Relaxed structures: amorphous SiO2/HfO2 with an oxide layer of 75% Ce and 25% Y

Each slab has the added oxide between SiO2 below and HfO2 above. Learned potentials melted, quenched and relaxed it. DFT then relaxed only its middle, for up to 12 steps.

A slab (Ce6Hf24O111Si24Y2), relaxed in r2SCAN:
167
Lattice="10.5 0 0 0 10.5 0 0 0 29" pbc="T T F"
O 7.008 1.477 5.112
O 7.602 4.289 5.145
O 7.91 9.407 5.197
O 3.692 1.853 5.312
O 3.615 4.779 5.412
O 8.846 6.849 5.37
O 2.352 7.379 5.487
O 5.194 10.15 5.516
O 0.074 8.82 5.72
O 2.514 9.981 5.814
Si 6.789 10.482 5.756
Si 7.038 2.917 5.881
Si 9.007 8.393 5.923
Si 7.943 5.652 6.017
Si 3.836 0.393 6.066
Si 3.943 3.288 6.066
Si 2.973 6.073 6.235
Si 1.629 8.667 6.208
O 6.534 6.389 6.329
O 5.534 3.272 6.422
O 8.116 2.613 7.048
O 1.665 5.462 6.986
O 4.109 6.675 7.241
O 2.869 3.189 7.296
O 8.678 5.124 7.381
O 6.96 10.434 7.377
O 8.649 8.45 7.521
O 0.127 3.354 7.6
O 3.984 0.674 7.671
Si 5.672 6.67 7.66
Si 1.584 4.051 7.764
O 1.655 8.47 7.834
Si 9.042 3.619 7.895
Si 7.398 9.168 8.297
O 6.181 8.06 8.356
O 5.913 5.393 8.629
Si 4.225 0.229 9.234
O 1.47 4.669 9.295
Si 1.784 9.186 9.266
O 0.899 0.01 9.367
O 8.696 3.514 9.441
O 3.378 9.394 9.516
O 7.942 9.638 9.738
O 5.639 10.452 9.975
O 3.641 1.439 10.079
O 4.104 3.948 10.118
Si 5.134 5.198 10.096
O 4.381 6.588 10.378
O 1.453 8.131 10.49
Ce 8.443 5.327 10.651
O 9.629 7.05 10.663
Si 3.403 2.744 10.924
Si 1.163 4.415 10.861
Si 6.872 9.967 10.929
O 1.754 2.877 10.986
O 6.333 4.847 11.124
Ce 0.085 0.943 11.198
O 10.161 4.346 11.413
Si 0.09 8.08 11.447
O 6.594 8.593 11.746
O 9.882 9.485 11.654
O 2.006 5.289 11.911
O 7.407 0.594 11.963
O 1.883 0.325 12.097
Ce 3.291 7.272 12.084
O 3.772 2.602 12.49
O 7.783 6.391 12.695
O 4.287 5.485 12.931
O 0.779 7.602 12.85
O 3.831 9.145 13.023
O 10.053 1.653 13.1
O 6.761 2.848 13.108
Si 7.147 7.835 13.096
Hf 3.302 0.713 13.372
Si 6.82 1.259 13.38
O 5.354 0.637 13.628
Ce 6.213 4.844 13.582
Y 2.656 4.188 13.85
O 8.116 8.819 13.94
O 5.837 7.428 13.993
O 1.829 2.082 14.388
Si 0.211 1.706 14.577
O 2.953 7.254 14.652
O 7.702 1.05 14.777
Hf 0.847 7.128 14.79
O 0.994 5.147 14.992
Hf 4.438 8.623 14.969
O 4.505 4.046 15.092
O 7.656 4.331 15.226
O 9.429 6.763 15.214
O 3.263 10.352 15.218
O 0.114 0.273 15.392
O 9.88 2.819 15.426
Hf 9.605 4.883 15.927
Ce 8.532 9.475 15.882
O 6.229 9.24 16.039
Hf 7.719 2.532 16.331
O 0.707 8.323 16.442
Si 4.586 3.899 16.673
Ce 1.917 10.181 16.892
O 3.809 8.628 17.03
O 3.479 2.828 17.161
O 6.021 3.481 17.28
O 6.901 0.962 17.504
O 8.762 3.696 17.467
O 4.376 5.29 17.504
O 10.243 5.748 17.638
O 8.603 8.36 17.866
Hf 5.58 9.862 17.854
O 9.404 0.963 18.04
O 4.014 0.542 18.326
Hf 3.866 6.968 18.429
Hf 0.152 7.552 18.425
Si 3.407 2.04 18.604
O 1.825 1.726 18.685
O 5.66 7.988 18.675
O 1.046 9.597 18.689
O 1.979 7.026 18.809
O 7.105 5.844 19.23
Hf 7.849 1.134 19.444
Hf 5.693 4.419 19.381
Y 9 4.597 19.356
Hf 0.235 0.853 19.538
Hf 7.566 7.899 19.556
O 6.739 9.926 19.577
O 4.174 2.9 19.738
O 7.032 2.985 19.694
O 9.459 6.753 19.943
O 9.618 2.526 20.047
O 4.478 6.013 20.031
O 9.34 9.966 20.103
O 8.081 1.034 21.649
O 2.832 4.545 21.643
O 8.081 4.535 21.644
O 8.081 8.038 21.648
O 2.831 8.054 21.647
O 2.831 1.052 21.65
O 0.111 1.045 21.846
O 5.361 1.043 21.843
O 0.11 4.542 21.845
O 5.36 4.543 21.839
O 0.108 8.047 21.847
O 5.36 8.046 21.841
Hf 4.245 2.793 22.128
Hf 9.496 2.792 22.131
Hf 4.249 6.294 22.125
Hf 9.498 6.292 22.13
Hf 4.244 9.795 22.132
Hf 9.494 9.794 22.134
Hf 1.581 1.047 23.237
Hf 6.83 1.038 23.234
Hf 1.586 4.545 23.232
Hf 6.833 4.537 23.229
Hf 1.583 8.048 23.234
Hf 6.832 8.038 23.232
O 2.879 2.801 23.605
O 8.126 2.786 23.602
O 2.882 6.298 23.598
O 8.13 6.282 23.602
O 2.877 9.799 23.607
O 8.125 9.783 23.608
O 0.436 2.797 23.662
O 5.684 2.791 23.656
O 0.441 6.297 23.656
O 5.688 6.291 23.653
O 0.434 9.8 23.663
O 5.683 9.791 23.66

A slab (Ce6Hf24O111Si24Y2), relaxed in r2SCAN:
167
Lattice="10.5 0 0 0 10.5 0 0 0 30" pbc="T T F"
O 0.666 5.363 5.428
O 9.705 2.914 5.51
O 2.442 7.147 5.797
O 10.183 0.298 5.936
O 4.953 0.424 5.868
O 7.594 1.298 5.948
O 0.193 8.203 6.034
O 2.316 9.972 6.034
Si 10.303 4.247 6.243
Si 9.18 1.547 6.286
O 4.221 5.457 6.276
Si 0.956 6.766 6.251
O 5.508 2.968 6.403
O 6.653 5.391 6.541
O 4.506 8.368 6.496
Si 0.749 9.684 6.5
Si 6.073 1.426 6.55
Si 3.874 9.891 6.571
O 9.153 5.271 6.702
Si 3.725 6.947 6.733
Si 5.353 4.503 6.92
Si 7.882 5.614 7.546
O 0.578 3.699 7.564
O 0.909 6.389 7.85
O 9.308 1.839 7.885
O 6.154 0.969 8.116
O 0.769 9.697 8.133
O 3.804 10.355 8.135
O 7.91 7.113 8.197
O 3.369 6.848 8.329
O 5.13 4.514 8.541
Si 10.492 2.656 8.66
O 7.689 4.542 8.768
O 1.204 1.643 9.038
Si 2.011 6.292 9.036
Si 4.909 0.551 9.085
Si 0.923 0.104 9.453
Si 6.314 4.553 9.637
O 4.321 1.933 9.717
O 2.335 4.976 9.878
Si 7.669 7.152 9.862
O 10.108 3.427 10.01
O 1.491 7.398 10.161
O 6.756 8.418 10.187
O 3.941 8.13 10.337
O 2.155 10.037 10.314
O 10.083 0.015 10.359
O 6.557 5.978 10.402
O 5.28 10.259 10.431
O 6.067 3.527 10.85
Si 2.462 8.54 10.835
O 8.908 6.999 10.855
Si 5.334 8.717 10.885
Si 4.714 2.551 11.167
Si 2.592 4.793 11.488
Si 10.381 3.421 11.62
O 3.541 3.537 11.659
Si 9.795 0.522 11.904
O 8.27 0.874 12.109
O 0.206 1.902 12.114
O 1.1 4.457 12.065
O 3.259 6.087 12.218
O 5.054 1.564 12.33
O 9.062 4.051 12.256
O 5.228 8.161 12.421
O 2.139 8.517 12.402
Ce 10.309 7.585 12.614
Ce 7.442 5.281 12.799
O 10.307 9.794 12.864
Si 4.381 6.906 13.15
Y 6.741 1.217 13.518
O 5.511 5.815 13.506
O 8.819 6.648 13.641
O 7.23 3.618 14.209
O 3.706 7.459 14.518
Ce 1.909 9.608 14.499
O 0.704 7.607 14.621
O 3.586 0.025 14.937
O 7.328 10.234 14.966
O 0.762 0.812 15.323
O 5.486 2.186 15.334
Si 6.738 3.145 15.673
O 7.929 2.031 16.058
Si 7.593 0.404 16.369
Hf 3.826 7.431 16.524
Y 4.019 1.338 16.608
Ce 10.49 2.079 16.661
Ce 0.426 6.624 16.65
O 2.356 8.726 16.744
O 6.346 4.167 16.831
O 2.258 2.727 16.938
O 5.605 8.165 16.895
O 9.721 4.073 16.985
O 2.623 5.867 17.011
O 9.412 7.768 17.149
O 8.962 0.064 17.196
O 6.331 0.315 17.401
O 3.977 0.035 18.513
Hf 5.761 9.22 18.54
O 0.781 0.109 18.565
O 4.424 2.624 18.577
Ce 2.49 4.098 18.598
Hf 9.585 9.262 18.624
O 0.51 5.416 18.668
O 7.802 2.715 18.806
Hf 6.074 3.922 18.79
O 0.788 8.004 18.763
O 3.952 7.967 18.752
O 0.452 2.777 18.867
O 7.652 8.586 18.983
Hf 2.36 9.347 19.01
Hf 9.351 4.166 19.111
O 4.638 5.265 19.16
O 7.482 5.364 19.157
O 9.29 0.309 20.121
O 5.988 0.271 20.2
Hf 4.187 1.403 20.227
Hf 0.656 1.391 20.281
Hf 0.676 6.669 20.314
Hf 4.029 6.737 20.339
Hf 7.822 6.989 20.292
Hf 7.652 1.451 20.351
O 2.38 5.552 20.414
O 2.431 0.255 20.517
O 2.493 2.752 20.627
O 9.454 5.613 20.599
O 5.934 2.868 20.73
O 5.889 7.719 20.677
O 9.525 8.134 20.681
O 9.41 2.825 20.817
O 2.409 8.102 20.766
O 0.682 1.66 22.413
O 4.185 1.658 22.408
O 7.684 1.662 22.408
O 0.691 6.911 22.395
O 4.185 6.909 22.406
O 7.684 6.912 22.399
O 0.69 4.186 22.597
O 4.188 4.185 22.598
O 7.688 4.189 22.596
O 0.688 9.441 22.592
O 4.189 9.437 22.605
O 7.686 9.439 22.599
Hf 2.438 3.07 22.892
Hf 5.938 3.072 22.887
Hf 9.437 3.074 22.892
Hf 2.437 8.323 22.884
Hf 5.938 8.324 22.889
Hf 9.438 8.326 22.878
Hf 0.687 0.406 23.993
Hf 4.188 0.409 23.994
Hf 7.688 0.41 23.992
Hf 0.691 5.663 23.981
Hf 4.189 5.656 23.988
Hf 7.689 5.662 23.984
O 9.439 6.957 24.349
O 2.437 1.702 24.368
O 5.935 1.703 24.363
O 9.431 1.706 24.369
O 2.44 4.512 24.413
O 5.939 4.51 24.412
O 9.44 4.517 24.411
O 2.432 6.955 24.358
O 5.941 6.952 24.361
O 2.434 9.76 24.412
O 5.94 9.76 24.42
O 9.44 9.762 24.409

A slab (Ce6Hf24O111Si24Y2), relaxed in r2SCAN:
167
Lattice="10.5 0 0 0 10.5 0 0 0 30" pbc="T T F"
O 9.567 7.525 5.306
O 6.724 8.22 5.284
O 1.742 6.793 5.761
O 4.538 7.1 5.805
Si 8.147 7.855 6.074
Si 5.357 8.448 6.223
Si 0.199 6.823 6.284
O 7.968 3.675 6.454
O 10.166 5.298 6.533
Si 3.17 6.574 6.534
O 4.016 9.436 6.565
O 6.979 1.038 6.746
O 5.403 3.307 6.734
O 3.407 5.007 6.785
O 7.877 6.436 6.918
O 8.493 9.266 6.856
Si 6.842 2.643 7.082
Si 8.683 5.002 7.14
O 6.141 8.973 7.58
Si 7.304 10.127 7.567
Si 4.506 4.257 7.701
O 0.11 7.643 7.686
O 3.148 7.397 7.938
Si 3.329 9.028 8.013
O 1.824 9.548 8.262
O 5.345 5.358 8.614
O 6.963 2.756 8.692
O 3.683 3.305 8.712
O 8.854 4.557 8.713
Si 0.592 8.653 8.85
O 7.638 0.006 9.094
O 9.391 1.949 9.339
O 4.172 9.455 9.329
O 10.077 9.801 9.333
Si 8.328 3.181 9.459
Si 9.061 0.43 9.805
O 0.673 7.623 10.129
Si 5.216 5.901 10.162
Si 3.51 3.477 10.307
O 4.22 7.132 10.486
O 1.956 3.849 10.589
O 6.676 6.339 10.698
Si 3.97 8.713 10.747
O 4.529 4.619 10.891
O 7.88 3.105 11.03
O 3.829 2.18 11.236
O 2.508 9.091 11.273
O 9.05 0.683 11.428
O 9.126 6.683 11.551
Si 0.208 7.096 11.61
O 6.644 0.756 11.895
Si 7.575 6.92 11.944
O 4.946 9.285 11.869
Si 7.918 1.766 12.004
Si 1.388 4.186 12.075
O 1.066 5.769 12.07
O 7.361 8.529 12.199
Si 6.337 9.77 12.498
O 0.182 3.258 12.582
O 0.412 8.21 12.771
Si 3.771 2.392 12.854
O 2.668 3.693 13.093
Ce 1.721 9.877 13.059
O 7.116 6.023 13.237
O 8.058 2.416 13.485
O 5.119 3.02 13.499
O 3.291 1.031 13.562
O 6.059 10.065 14.063
O 0.107 0.4 14.247
Ce 6.627 4.267 14.337
Ce 10.103 2.705 14.612
O 2.595 9.008 14.822
O 0.677 4.942 15.129
O 8.572 9.386 15.142
O 8.637 4.589 15.311
O 4.851 5.099 15.45
Si 9.688 10.429 15.527
Ce 2.755 4.069 15.618
O 5.542 7.95 15.587
Ce 4.646 10.034 15.553
O 1.583 2.5 15.659
O 9.229 1.384 16.093
Si 9.897 5.328 16.077
O 4.662 1.752 16.208
O 9.811 6.912 16.356
Y 1.496 7.9 16.396
Y 7.675 8.06 16.485
O 0.103 9.697 16.727
O 2.75 6.084 16.758
Hf 4.728 6.654 16.757
O 6.606 6.192 17.345
O 3.489 8.803 17.304
O 6.37 9.832 17.253
O 10.085 4.46 17.45
Si 4.948 2.5 17.587
O 6.256 3.443 17.674
O 3.649 3.534 17.835
O 4.958 1.34 18.819
O 1.37 8.302 18.771
O 8.247 8.681 18.763
Ce 10.131 9.849 18.905
Hf 6.653 4.961 19.001
O 4.696 6.279 18.998
O 1.585 0.539 19.064
O 8.403 0.795 19.092
O 8.463 6.082 19.138
Hf 3.021 9.555 19.104
Hf 6.696 10.06 19.148
O 1.401 5.54 19.341
Hf 9.951 4.72 19.377
Hf 3.295 4.771 19.466
O 4.923 9.153 19.514
O 8.077 3.699 19.848
O 5.193 3.905 20.113
O 10.45 2.962 20.216
O 2.854 3.117 20.534
Hf 1.33 7.168 20.617
Hf 8.366 7.397 20.644
Hf 1.448 1.707 20.7
Hf 8.559 1.97 20.656
Hf 4.755 2.076 20.717
Hf 4.97 7.495 20.722
O 10.155 8.411 20.674
O 2.984 8.368 20.751
O 6.792 8.627 20.868
O 6.613 1.059 21.012
O 6.597 6.066 21.017
O 3.25 0.646 21.126
O 10.163 0.652 21.155
O 3.229 5.933 21.18
O 10.111 5.902 21.167
O 1.404 1.878 22.797
O 4.916 1.879 22.794
O 8.409 1.885 22.795
O 1.413 7.127 22.79
O 4.908 7.13 22.792
O 8.408 7.133 22.789
O 1.41 4.598 22.986
O 4.909 4.6 22.982
O 8.409 4.605 22.99
O 1.407 9.85 22.987
O 4.909 9.852 22.991
O 8.408 9.855 22.986
Hf 3.158 0.464 23.277
Hf 6.659 0.47 23.279
Hf 10.158 0.47 23.279
Hf 3.159 5.716 23.273
Hf 6.658 5.719 23.272
Hf 10.161 5.717 23.272
Hf 1.408 3.131 24.38
Hf 4.91 3.133 24.377
Hf 8.409 3.132 24.381
Hf 1.408 8.378 24.375
Hf 4.908 8.379 24.378
Hf 8.408 8.383 24.374
O 3.161 1.836 24.747
O 3.159 7.084 24.748
O 6.658 7.087 24.747
O 10.161 7.086 24.744
O 6.663 1.838 24.755
O 10.156 1.837 24.755
O 3.16 4.278 24.803
O 6.656 4.281 24.801
O 10.16 4.28 24.804
O 3.155 9.526 24.806
O 6.659 9.528 24.804
O 10.157 9.527 24.803

A slab (Ce6Hf24O111Si24Y2), relaxed in r2SCAN:
167
Lattice="10.5 0 0 0 10.5 0 0 0 30" pbc="T T F"
O 8.241 4.316 5.383
O 5.349 4.508 5.515
O 0.232 5.026 5.502
O 10.277 2.437 5.904
O 2.716 5.594 5.916
O 0.695 7.567 5.972
Si 9.689 3.949 6.088
Si 6.854 4.629 6.197
O 0.072 10.287 6.151
O 8.18 1.117 6.345
Si 1.188 6.043 6.319
O 2.595 9.152 6.331
Si 3.985 4.705 6.441
O 5.634 1.477 6.564
Si 0.996 9.025 6.639
Si 9.772 1.103 6.702
O 3.477 3.138 6.679
O 6.851 6.189 6.707
O 5.046 8.304 7.144
Si 7.044 1.832 7.259
O 6.988 3.467 7.349
Si 4.295 1.884 7.377
Si 3.743 9.258 7.48
Si 5.669 6.847 7.646
O 3.729 0.395 7.694
O 9.613 4.097 7.715
O 4.532 5.652 7.691
O 0.929 5.877 7.931
O 0.747 9.041 8.25
O 9.845 1.242 8.354
O 7.288 1.22 8.755
O 4.702 2.615 8.761
Si 10.188 5.199 8.754
O 3.22 8.6 8.873
O 8.946 6.193 9.038
O 6.398 7.083 9.072
Si 8.741 1.274 9.532
Si 1.737 9.138 9.541
Si 7.806 6.991 9.833
O 8.417 8.484 9.816
O 0.26 4.45 10.065
O 2.123 0.016 10.315
Si 4.924 2.816 10.328
O 8.882 2.634 10.421
O 9.217 0.16 10.606
O 0.577 8.525 10.608
Si 9.511 9.082 10.825
O 4.929 1.275 10.852
O 3.675 3.72 10.863
Si 10.254 3.248 11.029
O 6.24 3.491 11
O 0.854 2.096 11.232
O 7.605 6.471 11.343
Si 1.714 0.805 11.705
Si 3.479 4.506 12.269
O 9.078 8.632 12.337
Si 4.594 0.874 12.366
O 3.725 6.081 12.416
O 9.862 3.961 12.463
O 4.619 9.76 12.506
O 3.024 1.3 12.554
O 0.886 10.279 12.649
O 1.94 4.189 12.716
O 0.454 6.434 12.819
Ce 6.774 3.468 13.079
Si 0.557 4.866 13.166
Hf 7.627 7.19 13.192
O 5.781 1.463 13.336
O 4.592 3.965 13.388
Ce 0.514 8.421 13.653
O 6.813 5.506 13.906
O 5.955 8.056 13.883
Si 4.662 9.077 13.959
O 3.34 8.198 14.297
Y 4.505 6.094 14.4
O 8.936 7.515 14.658
O 0.37 4.692 14.78
O 7.858 2.614 14.962
O 4.867 10.102 15.201
O 1.349 10.154 15.399
O 9.207 10.415 15.36
Ce 7.055 0.365 15.557
O 2.872 5.392 15.636
O 0.998 7.225 15.594
Si 1.31 5.623 15.818
Si 0.019 10.476 16.319
O 8.236 5.219 16.545
Ce 2.862 8.953 16.498
Ce 9.027 3.426 16.656
Ce 8.903 7.338 16.834
O 7.35 8.873 16.848
O 4.473 8.015 16.887
O 0.126 1.421 17.084
O 0.539 5.154 17.168
O 7.001 1.318 17.346
O 0.031 9.098 17.259
Y 5.917 8.498 18.632
O 2.133 10.278 18.648
O 7.338 6.69 18.712
O 4.929 0.074 18.822
O 9.917 3.385 18.84
O 7.307 3.584 18.798
O 4.751 3.479 18.915
O 1.954 7.05 18.863
O 9.926 7.036 18.924
O 1.923 3.444 18.952
O 4.73 6.673 19.026
Hf 5.969 1.845 19.057
Hf 0.785 1.694 19.168
Hf 0.87 5.225 19.193
O 10.059 10.491 19.244
Hf 0.757 8.739 19.304
Hf 6.035 5.157 19.369
O 7.567 8.828 20.176
O 7.513 1.563 20.346
Hf 3.361 3.415 20.445
Hf 8.647 3.46 20.429
Hf 8.564 6.969 20.426
Hf 3.516 10.403 20.362
Hf 3.376 6.998 20.457
O 2.284 1.574 20.562
Hf 8.664 10.422 20.58
O 2.297 5.229 20.659
O 2.231 8.769 20.716
O 7.483 5.207 20.806
O 10.016 5.175 20.799
O 4.752 8.685 20.828
O 4.801 1.718 20.875
O 10.046 1.848 20.917
O 4.795 5.078 20.98
O 9.992 8.613 20.966
O 3.627 3.443 22.573
O 8.876 3.437 22.573
O 3.626 6.938 22.573
O 8.875 6.941 22.573
O 3.625 10.437 22.571
O 8.875 10.439 22.574
O 0.906 3.438 22.769
O 6.155 3.438 22.771
O 0.904 6.934 22.77
O 6.154 6.94 22.768
O 0.902 10.437 22.769
O 6.155 10.439 22.77
Hf 5.043 1.688 23.053
Hf 10.291 1.688 23.055
Hf 5.041 5.189 23.056
Hf 10.291 5.186 23.056
Hf 5.041 8.689 23.055
Hf 10.29 8.685 23.055
Hf 2.379 3.437 24.159
Hf 7.628 3.438 24.16
Hf 2.378 6.935 24.159
Hf 7.627 6.939 24.158
Hf 2.377 10.436 24.156
Hf 7.629 10.438 24.16
O 3.675 1.689 24.524
O 8.925 1.691 24.531
O 3.675 5.191 24.531
O 8.922 5.189 24.528
O 3.675 8.688 24.53
O 8.926 8.688 24.531
O 1.234 1.688 24.582
O 6.483 1.688 24.584
O 1.232 5.186 24.585
O 6.481 5.19 24.583
O 1.234 8.686 24.579
O 6.484 8.691 24.582

A slab (Ce6Hf24O111Si24Y2), relaxed in r2SCAN:
167
Lattice="10.5 0 0 0 10.5 0 0 0 30" pbc="T T F"
O 6.974 1.133 5.45
O 4.211 0.313 5.63
O 9.504 0.503 5.64
O 8.792 3.213 5.64
O 1.548 0.157 5.674
Si 8.408 1.641 6.038
O 10.424 8.464 6.168
Si 5.689 0.572 6.301
Si 2.854 0.858 6.346
O 9.564 5.928 6.288
Si 0.152 10.073 6.333
O 3.076 2.492 6.421
Si 8.686 4.574 6.585
O 7.142 5.053 6.567
O 6.045 9.573 6.795
Si 9.586 7.378 7.065
O 4.683 4.481 7.183
O 8.088 7.968 7.164
O 5.433 1.809 7.337
Si 4.251 2.934 7.483
Si 5.97 5.375 7.63
O 8.391 1.663 7.673
O 5.741 6.997 7.709
Si 6.633 8.383 7.708
O 2.651 0.529 7.956
O 0.504 2.255 8.011
O 0.215 10.229 7.969
O 9.149 4.119 8.079
Si 9.465 2.589 8.475
Si 1.196 0.878 8.59
O 10.138 7.206 8.598
O 3.826 2.789 9.022
O 6.43 4.784 9.066
O 6.766 9.087 9.15
O 1.824 6.362 9.885
O 9.121 2.49 10.031
Si 0.44 7.178 9.994
O 1.349 0.649 10.165
O 5.152 0.857 10.363
Si 4.327 2.263 10.491
Si 5.609 4.843 10.474
O 4.165 5.57 10.498
O 0.833 8.669 10.544
Si 7.415 9.247 10.624
O 3.428 9.464 10.762
O 8.075 0.212 10.865
O 5.386 3.356 11.012
Si 1.86 9.826 10.994
O 10.053 6.423 11.124
Si 2.683 5.815 11.161
Si 8.573 1.697 11.336
O 8.375 8.162 11.293
Si 4.76 10.163 11.381
O 6.584 5.642 11.474
O 6.04 9.149 11.525
O 3.24 2.001 11.654
O 1.96 4.592 11.891
O 9.936 1.592 12.208
O 7.562 2.517 12.287
O 2.822 7.054 12.264
Si 9.22 7.068 12.392
O 1.761 10.205 12.574
O 4.672 0.075 12.954
Y 0.283 3.795 12.972
Si 6.362 5.955 13.03
O 7.66 6.926 13.342
O 5.194 7.06 13.316
O 9.908 8.208 13.359
Hf 2.986 1.22 13.505
O 9.689 5.72 13.45
Ce 10.198 10.382 13.606
Si 3.581 7.105 13.691
O 6.169 4.673 13.941
Ce 6.631 9.133 14.03
O 7.899 0.335 14.109
O 1.107 1.775 14.094
Ce 7.252 2.767 14.463
O 3.471 2.982 14.511
O 3.23 5.737 14.463
O 9.304 3.136 14.616
O 3.431 8.401 14.615
O 1.197 4.152 15.161
Si 2.803 4.36 15.152
Hf 8.969 6.585 15.241
O 3.521 0.501 15.386
O 8.207 8.405 15.42
O 10.303 0.242 15.633
Hf 0.198 2.276 15.916
O 6.114 9.859 15.909
O 7.641 5.372 16.008
O 5.83 2.803 16.174
O 5.301 7.275 16.243
Hf 4.228 9.232 16.327
Hf 3.929 2.129 16.58
O 3.564 4.323 16.595
Ce 5.68 5.415 16.848
Y 8.369 10.168 16.807
O 8.96 1.89 16.94
O 9.854 6.846 16.983
O 1.868 1.968 17.07
O 4.684 0.579 17.742
O 3.51 8.513 17.969
O 10.096 9.337 18.089
Si 9.497 7.792 18.25
O 7.897 8.243 18.432
O 0.147 3.387 18.559
O 7.133 3.18 18.72
O 3.831 2.746 18.755
O 7.59 0.548 18.883
Hf 8.979 2.226 18.947
Hf 5.707 1.684 19.138
Hf 1.65 1.971 19.112
O 5.419 5.283 19.279
O 0.041 7.365 19.436
O 2.175 0.125 19.587
O 8.637 5.656 19.61
O 10.376 0.986 19.695
O 2.306 5.54 19.712
Ce 3.82 9.211 19.941
Ce 0.249 5.205 20.042
Hf 3.786 4.325 20.148
Hf 7.232 9.358 20.142
Hf 0.409 9.451 20.088
Hf 7.169 4.547 20.221
O 5.561 0.211 20.385
O 5.706 8.152 20.634
O 2.087 3.111 20.69
O 5.519 3.098 20.738
O 8.854 3.261 20.705
O 1.992 8.358 20.759
O 9.037 8.88 20.781
O 0.285 4.393 22.344
O 3.778 4.393 22.341
O 7.289 4.391 22.344
O 0.284 9.641 22.337
O 3.781 9.64 22.336
O 7.289 9.64 22.338
O 0.282 1.864 22.538
O 3.78 1.864 22.536
O 7.286 1.863 22.533
O 0.281 7.112 22.537
O 3.784 7.112 22.536
O 7.282 7.111 22.532
Hf 2.031 2.979 22.827
Hf 5.532 2.977 22.82
Hf 9.034 2.981 22.825
Hf 2.031 8.227 22.818
Hf 5.534 8.227 22.821
Hf 9.033 8.229 22.819
Hf 0.282 0.389 23.924
Hf 3.781 0.388 23.923
Hf 7.284 0.392 23.923
Hf 0.281 5.642 23.93
Hf 3.781 5.641 23.928
Hf 7.282 5.643 23.927
O 5.533 1.536 24.346
O 2.034 4.345 24.304
O 5.529 4.346 24.292
O 9.037 4.346 24.302
O 2.035 9.592 24.293
O 5.533 9.595 24.291
O 9.035 9.595 24.294
O 2.031 1.535 24.354
O 9.032 1.538 24.352
O 2.031 6.788 24.351
O 5.534 6.789 24.354
O 9.028 6.79 24.351
